Relaxed structures from a DFT study of Al on Sc's site at the coherent twin boundary on (111) in Al3Sc (Pm-3m); a mirror twin

They can include metastable forms, forms that only their symmetry keeps from distorting, and reference structures, such as a clean host or a free molecule. Many lattices were held, and may come from another functional. Learned potentials proposed many of the starting structures, and made any amorphous part.

A periodic cell with the fault and no guest (Al3Sc), relaxed in r2SCAN:
{"group": "P6_3/mmc", "cell": {"a": 5.779, "c": 32.944}, "sites": [["Al", "6h", 0.1582, 0.3165, 0.25], ["Al", "12k", 0, 0.5, 0.6074], ["Al", "12k", 0.1666, 0.3332, 0.0358], ["Al", "12k", 0.1667, 0.3333, 0.6788], ["Sc", "2d", "1/3", "2/3", 0.75], ["Sc", "4e", 0, 0, 0.1077], ["Sc", "4f", "1/3", "2/3", 0.1794], ["Sc", "4f", "1/3", "2/3", 0.5357]]}

A periodic cell with the fault and a point defect at one site (127 Al and 41 Sc atoms), relaxed in r2SCAN:
168
Lattice="8.668 -5.0045 0 0 10.0089 0 0 0 32.944" pbc="T T T"
Sc 5.779 -3.336 1.236
Al 1.445 -0.835 1.243
Al 4.334 -0.835 1.243
Al 7.222 -0.833 1.238
Al 0 1.669 1.243
Al 5.779 1.669 1.243
Al 1.444 4.171 1.243
Al 4.335 4.171 1.243
Al 7.225 4.171 1.238
Sc 0 6.673 1.236
Al 2.889 6.671 1.238
Sc 2.889 1.668 1.256
Al 4.337 -2.504 3.598
Al 7.221 -2.504 3.598
Sc 0 0 3.611
Al 2.889 -0.006 3.614
Sc 5.778 0 3.611
Al 1.44 2.505 3.614
Al 4.339 2.505 3.614
Al 7.226 2.5 3.598
Al 0 5.008 3.598
Sc 2.889 5.004 3.611
Al 5.778 5.008 3.598
Al 1.441 7.505 3.598
Al 7.234 -4.157 5.957
Al 5.762 -1.665 5.957
Sc 8.632 -1.647 5.96
Al 7.212 0.847 5.957
Al 1.474 0.851 5.999
Al 4.304 0.851 5.999
Al 2.889 3.302 5.999
Sc 5.815 3.357 5.96
Al 1.439 5.823 5.957
Al 4.34 5.823 5.957
Al 0.017 8.344 5.957
Sc 2.889 8.299 5.96
Sc 5.779 -3.336 8.291
Al 1.424 -0.761 8.291
Al 4.355 -0.761 8.291
Al 7.106 -0.766 8.291
Al 0.053 1.613 8.291
Al 5.726 1.613 8.291
Al 2.889 1.668 8.291
Al 1.519 4.152 8.291
Al 4.26 4.152 8.291
Al 7.341 4.238 8.291
Al 2.889 6.537 8.291
Sc 0 6.673 8.291
Al 7.234 -4.157 10.625
Al 5.762 -1.665 10.625
Sc 8.632 -1.647 10.622
Al 7.212 0.847 10.625
Al 1.474 0.851 10.582
Al 4.304 0.851 10.582
Al 2.889 3.302 10.582
Sc 5.815 3.357 10.622
Al 1.439 5.823 10.625
Al 4.34 5.823 10.625
Al 0.017 8.344 10.625
Sc 2.889 8.299 10.622
Al 4.337 -2.504 12.984
Al 7.221 -2.504 12.984
Sc 0 0 12.97
Al 2.889 -0.006 12.968
Sc 5.778 0 12.97
Al 1.44 2.505 12.968
Al 4.339 2.505 12.968
Al 7.226 2.5 12.984
Al 0 5.008 12.984
Sc 2.889 5.004 12.97
Al 5.778 5.008 12.984
Al 1.441 7.505 12.984
Sc 5.779 -3.336 15.346
Al 1.445 -0.835 15.339
Al 4.334 -0.835 15.339
Al 7.222 -0.833 15.344
Al 0 1.669 15.339
Sc 2.889 1.668 15.326
Al 5.779 1.669 15.339
Al 1.444 4.171 15.339
Al 4.335 4.171 15.339
Al 7.225 4.171 15.344
Sc 0 6.673 15.346
Al 2.889 6.671 15.344
Al 7.225 -4.171 17.704
Al 5.778 -1.667 17.704
Sc 8.667 -1.668 17.701
Al 1.445 0.834 17.698
Al 4.334 0.834 17.698
Al 7.222 0.834 17.704
Al 2.889 3.336 17.698
Sc 5.78 3.337 17.701
Al 1.446 5.838 17.704
Al 4.333 5.838 17.704
Al 0 8.342 17.704
Sc 2.889 8.34 17.701
Al 4.333 -2.502 20.064
Al 7.225 -2.501 20.064
Sc 0.001 0.001 20.072
Al 2.889 -0.002 20.064
Sc 5.778 0.001 20.072
Al 1.443 2.503 20.064
Al 4.336 2.503 20.064
Al 7.222 2.503 20.064
Al 0 5.003 20.064
Sc 2.889 5.003 20.072
Al 5.779 5.003 20.064
Al 1.446 7.507 20.064
Sc 5.779 -3.336 22.435
Al 1.447 -0.835 22.417
Al 4.332 -0.835 22.417
Al 7.224 -0.834 22.417
Al 0 1.67 22.417
Sc 2.889 1.668 22.432
Al 5.778 1.67 22.417
Al 1.443 4.169 22.417
Al 4.336 4.169 22.417
Al 7.223 4.17 22.417
Sc 0 6.673 22.435
Al 2.889 6.673 22.417
Al 7.298 -4.213 24.763
Sc 8.667 -1.668 24.763
Al 5.778 -1.582 24.763
Al 1.372 0.792 24.763
Al 4.406 0.792 24.763
Al 7.148 0.791 24.763
Sc 5.78 3.337 24.763
Al 2.889 3.42 24.763
Al 1.519 5.795 24.763
Al 4.259 5.795 24.763
Sc 2.889 8.34 24.763
Al 0 8.427 24.763
Sc 5.779 -3.336 27.091
Al 1.447 -0.835 27.109
Al 4.332 -0.835 27.109
Al 7.224 -0.834 27.108
Al 0 1.67 27.109
Sc 2.889 1.668 27.094
Al 5.778 1.67 27.109
Al 1.443 4.169 27.109
Al 4.336 4.169 27.109
Al 7.223 4.17 27.108
Sc 0 6.673 27.091
Al 2.889 6.673 27.108
Al 4.333 -2.502 29.462
Al 7.225 -2.501 29.462
Sc 0.001 0.001 29.454
Al 2.889 -0.002 29.462
Sc 5.778 0.001 29.454
Al 1.443 2.503 29.462
Al 4.336 2.503 29.462
Al 7.222 2.503 29.462
Al 0 5.003 29.462
Sc 2.889 5.003 29.454
Al 5.779 5.003 29.462
Al 1.446 7.507 29.462
Al 7.225 -4.171 31.822
Al 5.778 -1.667 31.822
Sc 8.667 -1.668 31.824
Al 1.445 0.834 31.828
Al 4.334 0.834 31.828
Al 7.222 0.834 31.822
Al 2.889 3.336 31.828
Sc 5.78 3.337 31.824
Al 1.446 5.838 31.822
Al 4.333 5.838 31.822
Al 0 8.342 31.822
Sc 2.889 8.34 31.824

A periodic cell with the fault and a point defect at one site (127 Al and 41 Sc atoms), relaxed in r2SCAN:
168
Lattice="8.668 -5.0045 0 0 10.0089 0 0 0 32.944" pbc="T T T"
Sc 5.779 -3.332 1.237
Al 8.666 -3.337 1.238
Al 4.334 -0.832 1.238
Al 7.224 -0.832 1.238
Sc 2.886 1.666 1.237
Al 1.446 4.169 1.238
Sc 0.004 6.671 1.237
Al 2.891 6.672 1.238
Al 1.443 9.174 1.238
Al 5.779 1.665 1.252
Al 4.331 4.172 1.252
Al 7.226 4.172 1.252
Al 7.227 -2.51 3.6
Sc 0.022 0.013 3.598
Al 2.898 0.001 3.6
Sc 5.779 -0.025 3.598
Al 8.659 0.001 3.6
Al 1.45 2.51 3.6
Al 4.343 2.507 3.623
Al 7.214 2.507 3.623
Sc 2.867 5.017 3.598
Al 5.779 4.994 3.623
Al 1.44 7.514 3.6
Al 4.33 7.499 3.6
Al 4.351 0.876 5.948
Al 7.207 0.876 5.948
Al 2.934 3.33 5.948
Al 5.779 3.336 5.88
Al 8.623 3.33 5.948
Al 4.362 5.803 5.948
Al 7.195 5.803 5.948
Sc 2.889 -1.668 5.97
Al 5.779 -1.662 5.951
Al 1.44 0.831 5.951
Sc 0 3.336 5.97
Al 1.45 5.836 5.951
Al 5.779 1.661 8.233
Al 4.328 4.174 8.233
Al 7.229 4.174 8.233
Al 8.641 -3.436 8.281
Sc 5.779 -3.292 8.305
Al 4.406 -0.761 8.281
Al 7.151 -0.761 8.281
Sc 2.851 1.646 8.305
Al 1.544 4.196 8.281
Al 2.917 6.573 8.281
Sc 0.038 6.651 8.305
Al 1.345 9.201 8.281
Sc 2.889 -1.668 10.6
Al 5.779 -1.657 10.636
Al 1.435 0.828 10.636
Al 4.333 0.839 10.631
Al 7.224 0.839 10.631
Sc 0 3.336 10.6
Al 2.893 3.333 10.631
Sc 5.779 3.336 10.602
Al 8.664 3.333 10.631
Al 1.455 5.833 10.636
Al 4.339 5.837 10.631
Al 7.218 5.837 10.631
Al 4.337 -2.503 12.981
Al 7.22 -2.503 12.981
Al 2.889 0.003 12.981
Sc 5.779 0.002 12.979
Al 1.447 2.5 12.981
Al 4.334 2.502 12.987
Al 7.224 2.502 12.987
Al 0.001 5.007 12.981
Sc 2.891 5.004 12.979
Al 5.779 5.005 12.987
Sc 8.666 5.004 12.979
Al 1.442 7.505 12.981
Sc 5.779 -3.336 15.349
Al 1.443 -0.834 15.345
Al 4.335 -0.833 15.345
Al 7.223 -0.833 15.345
Al -0.001 1.667 15.345
Sc 2.889 1.668 15.349
Al 5.779 1.668 15.345
Al 1.446 4.17 15.345
Al 4.334 4.17 15.345
Al 7.223 4.17 15.345
Sc 0 6.673 15.349
Al 2.89 6.672 15.345
Al 7.224 -4.171 17.707
Sc 2.889 -1.668 17.703
Al 5.779 -1.668 17.708
Al 1.445 0.834 17.708
Al 4.335 0.834 17.707
Al 7.223 0.834 17.707
Sc 0 3.336 17.703
Al 2.889 3.337 17.707
Sc 5.779 3.336 17.704
Al 1.445 5.838 17.708
Al 4.333 5.838 17.707
Al 0 8.342 17.707
Al 4.333 -2.502 20.067
Al 7.224 -2.502 20.067
Sc 0 0 20.075
Al 2.889 -0.001 20.067
Sc 5.779 0 20.075
Al 1.444 2.503 20.067
Al 4.336 2.503 20.068
Al 7.221 2.503 20.068
Al 0 5.003 20.067
Sc 2.889 5.005 20.075
Al 5.779 5.002 20.068
Al 1.446 7.507 20.067
Sc 5.779 -3.336 22.438
Al 1.446 -0.835 22.42
Al 4.333 -0.835 22.42
Al 7.225 -0.835 22.42
Al 0 1.67 22.42
Sc 2.889 1.668 22.438
Al 5.779 1.67 22.42
Al 1.443 4.17 22.42
Al 4.335 4.17 22.42
Al 7.222 4.17 22.42
Sc 0 6.673 22.438
Al 2.889 6.674 22.42
Al 7.297 -4.213 24.765
Sc 2.889 -1.668 24.764
Al 5.779 -1.583 24.764
Al 1.371 0.791 24.764
Al 4.408 0.792 24.765
Al 7.149 0.792 24.765
Sc 0 3.336 24.764
Sc 5.779 3.336 24.767
Al 2.89 3.422 24.765
Al 1.519 5.796 24.764
Al 4.26 5.796 24.765
Al 0 8.426 24.765
Sc 5.779 -3.337 27.092
Al 1.446 -0.835 27.11
Al 4.332 -0.835 27.11
Al 7.225 -0.835 27.11
Al 0 1.67 27.11
Sc 2.89 1.668 27.092
Al 5.779 1.671 27.11
Al 1.443 4.169 27.11
Al 4.336 4.169 27.11
Al 7.221 4.169 27.11
Sc 0 6.673 27.092
Al 2.889 6.675 27.11
Al 4.333 -2.502 29.462
Al 7.224 -2.502 29.462
Sc 0 0 29.454
Al 2.89 -0.001 29.462
Sc 5.779 0 29.454
Al 1.444 2.503 29.462
Al 4.335 2.503 29.465
Al 7.222 2.503 29.465
Al 0 5.003 29.462
Sc 2.889 5.004 29.454
Al 5.779 5.003 29.465
Al 1.445 7.508 29.462
Al 7.224 -4.17 31.823
Sc 2.889 -1.668 31.824
Al 5.779 -1.666 31.822
Al 1.443 0.833 31.822
Al 4.334 0.834 31.823
Al 7.224 0.834 31.823
Sc 0 3.336 31.824
Al 2.889 3.336 31.823
Sc 5.779 3.336 31.842
Al 1.446 5.838 31.822
Al 4.334 5.839 31.823
Al 0 8.341 31.823

A periodic cell with the fault and a point defect at one site (127 Al and 41 Sc atoms), relaxed in r2SCAN:
168
Lattice="8.668 -5.0045 0 0 10.0089 0 0 0 32.944" pbc="T T T"
Sc 5.749 -3.319 1.215
Al 4.328 -0.823 1.235
Al 7.217 -0.845 1.235
Sc 2.919 1.686 1.215
Al 5.792 1.668 1.235
Al 1.451 4.159 1.235
Al 4.34 4.182 1.235
Sc 0 6.638 1.215
Al 2.876 6.673 1.235
Al 1.421 -0.821 1.273
Al 0 1.641 1.273
Al 7.247 4.184 1.273
Al 4.334 -2.502 3.591
Al 7.248 -2.546 3.592
Al 0 0 3.599
Al 2.839 0 3.592
Sc 5.779 0 3.602
Al 1.42 2.458 3.592
Al 4.334 2.502 3.591
Al 7.249 2.546 3.592
Al 0 5.005 3.591
Sc 2.889 5.004 3.602
Al 5.829 5.005 3.592
Al 1.419 7.55 3.592
Al 7.25 -4.186 5.909
Al 5.793 -1.672 5.941
Al 1.418 0.819 5.909
Al 4.324 0.824 5.941
Al 7.219 0.848 5.941
Al 2.875 3.333 5.941
Al 4.344 5.828 5.941
Al 1.449 5.853 5.941
Al 0 8.372 5.909
Sc 2.916 -1.683 5.979
Sc 5.752 3.321 5.979
Sc 0 3.367 5.979
Sc 5.777 -3.335 8.29
Al 1.368 -0.79 8.286
Al 4.406 -0.79 8.293
Al 7.149 -0.793 8.293
Al 0 1.579 8.286
Al 5.78 1.584 8.293
Sc 2.891 1.669 8.29
Al 1.519 4.211 8.293
Al 4.262 4.214 8.293
Al 7.3 4.215 8.286
Al 2.887 6.588 8.293
Sc 0 6.671 8.29
Al 7.221 -4.169 10.635
Sc 2.886 -1.666 10.624
Al 5.778 -1.67 10.635
Al 1.447 0.835 10.635
Al 4.333 0.835 10.635
Al 7.225 0.835 10.635
Sc 0 3.333 10.624
Al 2.89 3.334 10.635
Sc 5.782 3.338 10.624
Al 1.443 5.839 10.635
Al 4.335 5.84 10.635
Al 0 8.338 10.635
Al 4.334 -2.502 12.99
Al 7.221 -2.503 12.99
Sc 0 0 12.986
Al 2.89 0.002 12.99
Sc 5.779 0 12.98
Al 1.447 2.501 12.99
Al 4.334 2.502 12.99
Al 7.225 2.501 12.99
Al 0 5.005 12.99
Sc 2.889 5.004 12.98
Al 5.778 5.007 12.99
Al 1.443 7.505 12.99
Al 1.444 -0.834 15.35
Al 4.335 -0.833 15.349
Al 7.222 -0.833 15.349
Al 0 1.667 15.35
Al 5.779 1.667 15.349
Al 1.446 4.171 15.349
Al 4.333 4.171 15.349
Al 7.224 4.171 15.35
Al 2.889 6.671 15.349
Sc 5.778 -3.336 15.352
Sc 2.89 1.668 15.352
Sc 0 6.672 15.352
Al 7.224 -4.171 17.709
Sc 2.89 -1.668 17.707
Al 5.779 -1.667 17.709
Al 1.443 0.833 17.709
Al 4.335 0.834 17.709
Al 7.223 0.834 17.709
Sc 0 3.337 17.707
Al 2.889 3.337 17.709
Sc 5.778 3.336 17.707
Al 1.445 5.838 17.709
Al 4.333 5.838 17.709
Al 0 8.342 17.709
Al 4.333 -2.501 20.069
Al 7.225 -2.501 20.069
Sc 0 0 20.077
Al 2.889 -0.002 20.069
Sc 5.779 0 20.075
Al 1.443 2.503 20.069
Al 4.335 2.503 20.069
Al 7.222 2.503 20.069
Al 0 5.003 20.069
Sc 2.889 5.004 20.075
Al 5.779 5.003 20.069
Al 1.446 7.508 20.069
Sc 5.778 -3.336 22.437
Al 1.447 -0.835 22.419
Al 4.333 -0.835 22.419
Al 7.224 -0.835 22.419
Al 0 1.671 22.419
Sc 2.89 1.668 22.437
Al 5.779 1.67 22.419
Al 1.444 4.169 22.419
Al 4.335 4.17 22.419
Al 7.221 4.169 22.419
Sc 0 6.672 22.437
Al 2.889 6.674 22.419
Al 7.298 -4.214 24.762
Sc 2.889 -1.668 24.762
Al 5.779 -1.582 24.762
Al 1.37 0.791 24.762
Al 4.409 0.791 24.762
Al 7.149 0.791 24.762
Sc 0 3.336 24.762
Sc 5.779 3.337 24.762
Al 2.889 3.422 24.762
Al 1.519 5.796 24.762
Al 4.259 5.795 24.762
Al 0 8.427 24.762
Sc 5.779 -3.336 27.086
Al 1.445 -0.834 27.109
Al 4.332 -0.835 27.105
Al 7.225 -0.835 27.105
Al 0 1.668 27.109
Sc 2.889 1.668 27.086
Al 5.779 1.67 27.105
Al 1.443 4.169 27.105
Al 4.336 4.17 27.105
Al 7.223 4.17 27.109
Sc 0 6.673 27.086
Al 2.889 6.674 27.105
Sc 5.779 0 29.447
Sc 2.889 5.004 29.447
Al 4.333 -2.501 29.455
Al 7.224 -2.501 29.457
Sc 0 0 29.464
Al 2.89 -0.001 29.457
Al 1.444 2.504 29.457
Al 4.335 2.503 29.455
Al 7.222 2.502 29.457
Al 0 5.003 29.455
Al 5.778 5.003 29.457
Al 1.446 7.507 29.457
Al 7.22 -4.169 31.828
Sc 2.892 -1.669 31.817
Al 5.779 -1.665 31.814
Al 1.448 0.836 31.828
Al 4.336 0.832 31.814
Al 7.221 0.833 31.814
Sc 0 3.339 31.817
Al 2.889 3.339 31.814
Sc 5.776 3.335 31.817
Al 1.447 5.838 31.814
Al 4.332 5.837 31.814
Al 0 8.337 31.828

A periodic cell with the fault and a point defect at one site (127 Al and 41 Sc atoms), relaxed in r2SCAN:
168
Lattice="8.668 -5.0045 0 0 10.0089 0 0 0 32.944" pbc="T T T"
Sc 5.779 -3.336 1.231
Al 1.469 -0.791 1.236
Al 4.31 -0.791 1.236
Al 7.223 -0.834 1.235
Al 0.049 1.668 1.236
Al 5.729 1.668 1.236
Al 1.47 4.128 1.236
Al 4.309 4.128 1.236
Al 7.224 4.171 1.235
Sc 0 6.673 1.231
Al 2.889 6.672 1.235
Al 2.889 1.668 1.252
Al 4.342 -2.492 3.591
Al 7.228 -2.514 3.591
Al 2.889 0.025 3.557
Sc 5.808 -0.017 3.616
Al 1.467 2.489 3.557
Al 4.312 2.489 3.557
Al 7.219 2.49 3.591
Al 0.013 5.006 3.591
Sc 2.889 5.038 3.616
Al 5.766 5.006 3.591
Sc 8.639 4.988 3.616
Al 1.437 7.517 3.591
Al 7.22 -4.168 5.948
Al 5.778 -1.672 5.948
Al 1.441 0.832 5.933
Al 4.337 0.832 5.933
Al 7.227 0.837 5.948
Al 2.889 3.34 5.933
Al 1.441 5.84 5.948
Al 4.338 5.84 5.948
Al 0.001 8.337 5.948
Sc 8.664 -1.666 5.962
Sc 5.783 3.339 5.962
Sc 2.889 8.336 5.962
Sc 5.779 -3.336 8.292
Al 1.371 -0.792 8.289
Al 4.408 -0.792 8.289
Al 7.15 -0.792 8.291
Al -0.001 1.583 8.289
Al 5.779 1.583 8.289
Sc 2.889 1.668 8.274
Al 1.518 4.213 8.289
Al 4.261 4.213 8.289
Al 7.296 4.213 8.291
Al 2.889 6.588 8.291
Sc 0 6.673 8.292
Al 7.224 -4.17 10.633
Al 5.778 -1.668 10.633
Sc 8.667 -1.668 10.618
Al 1.446 0.835 10.63
Al 4.332 0.835 10.63
Al 7.223 0.835 10.633
Al 2.889 3.335 10.63
Sc 5.78 3.337 10.618
Al 1.445 5.838 10.633
Al 4.334 5.838 10.633
Al 0.001 8.341 10.633
Sc 2.889 8.34 10.618
Al 4.335 -2.503 12.986
Al 7.222 -2.503 12.986
Sc 0.001 0 12.979
Al 2.889 0.002 12.985
Sc 5.778 0 12.979
Al 1.446 2.501 12.985
Al 4.333 2.501 12.985
Al 7.224 2.501 12.986
Al 0 5.006 12.986
Sc 2.889 5.004 12.979
Al 5.778 5.006 12.986
Al 1.443 7.506 12.986
Sc 5.779 -3.336 15.349
Al 1.444 -0.834 15.347
Al 4.335 -0.834 15.347
Al 7.222 -0.833 15.347
Al 0 1.667 15.347
Sc 2.889 1.668 15.347
Al 5.779 1.667 15.347
Al 1.445 4.171 15.347
Al 4.333 4.171 15.347
Al 7.225 4.171 15.347
Sc 0 6.673 15.349
Al 2.889 6.671 15.347
Al 7.225 -4.171 17.707
Sc 2.889 -1.669 17.704
Al 5.779 -1.667 17.707
Al 1.444 0.833 17.707
Al 4.335 0.833 17.707
Al 7.222 0.833 17.707
Sc 0 3.336 17.704
Al 2.889 3.338 17.707
Sc 5.779 3.336 17.704
Al 1.446 5.838 17.707
Al 4.333 5.838 17.707
Al 0 8.342 17.707
Al 4.332 -2.501 20.068
Al 7.225 -2.501 20.068
Sc 0 0 20.075
Al 2.889 -0.003 20.068
Sc 5.779 0 20.075
Al 1.442 2.504 20.068
Al 4.336 2.504 20.068
Al 7.221 2.503 20.068
Al 0 5.002 20.068
Sc 2.889 5.004 20.075
Al 5.779 5.002 20.068
Al 1.446 7.508 20.068
Sc 5.779 -3.336 22.438
Al 1.446 -0.835 22.418
Al 4.332 -0.835 22.418
Al 7.225 -0.835 22.418
Al 0 1.67 22.418
Sc 2.889 1.668 22.436
Al 5.779 1.67 22.418
Al 1.443 4.169 22.418
Al 4.335 4.169 22.418
Al 7.222 4.17 22.418
Sc 0 6.673 22.438
Al 2.889 6.674 22.418
Al 7.3 -4.213 24.763
Sc 8.667 -1.667 24.761
Al 5.777 -1.581 24.763
Al 1.374 0.793 24.767
Al 4.404 0.793 24.767
Al 7.147 0.791 24.763
Sc 5.78 3.337 24.761
Al 2.889 3.418 24.767
Al 1.52 5.794 24.763
Al 4.259 5.794 24.763
Sc 2.889 8.339 24.761
Al 0.001 8.428 24.763
Sc 5.779 -3.336 27.087
Al 1.447 -0.835 27.108
Al 4.332 -0.835 27.108
Al 7.224 -0.835 27.104
Al 0.001 1.671 27.108
Sc 2.889 1.668 27.114
Al 5.778 1.671 27.108
Al 1.443 4.169 27.108
Al 4.336 4.169 27.108
Al 7.222 4.17 27.104
Sc 0 6.673 27.087
Al 2.889 6.674 27.104
Al 4.334 -2.501 29.456
Al 7.224 -2.503 29.456
Al 2.889 -0.008 29.474
Sc 5.782 -0.002 29.451
Al 1.438 2.506 29.474
Al 4.341 2.506 29.474
Al 7.222 2.501 29.456
Al 0.002 5.004 29.456
Sc 2.889 5.008 29.451
Al 5.777 5.004 29.456
Sc 8.665 5.003 29.451
Al 1.444 7.508 29.456
Al 7.232 -4.16 31.821
Al 5.765 -1.666 31.821
Sc 8.637 -1.65 31.806
Al 7.215 0.845 31.821
Sc 5.81 3.354 31.806
Al 1.44 5.826 31.821
Al 4.339 5.826 31.821
Al 0.013 8.343 31.821
Sc 2.889 8.305 31.806
Al 1.469 0.848 31.864
Al 4.309 0.848 31.864
Al 2.889 3.308 31.864
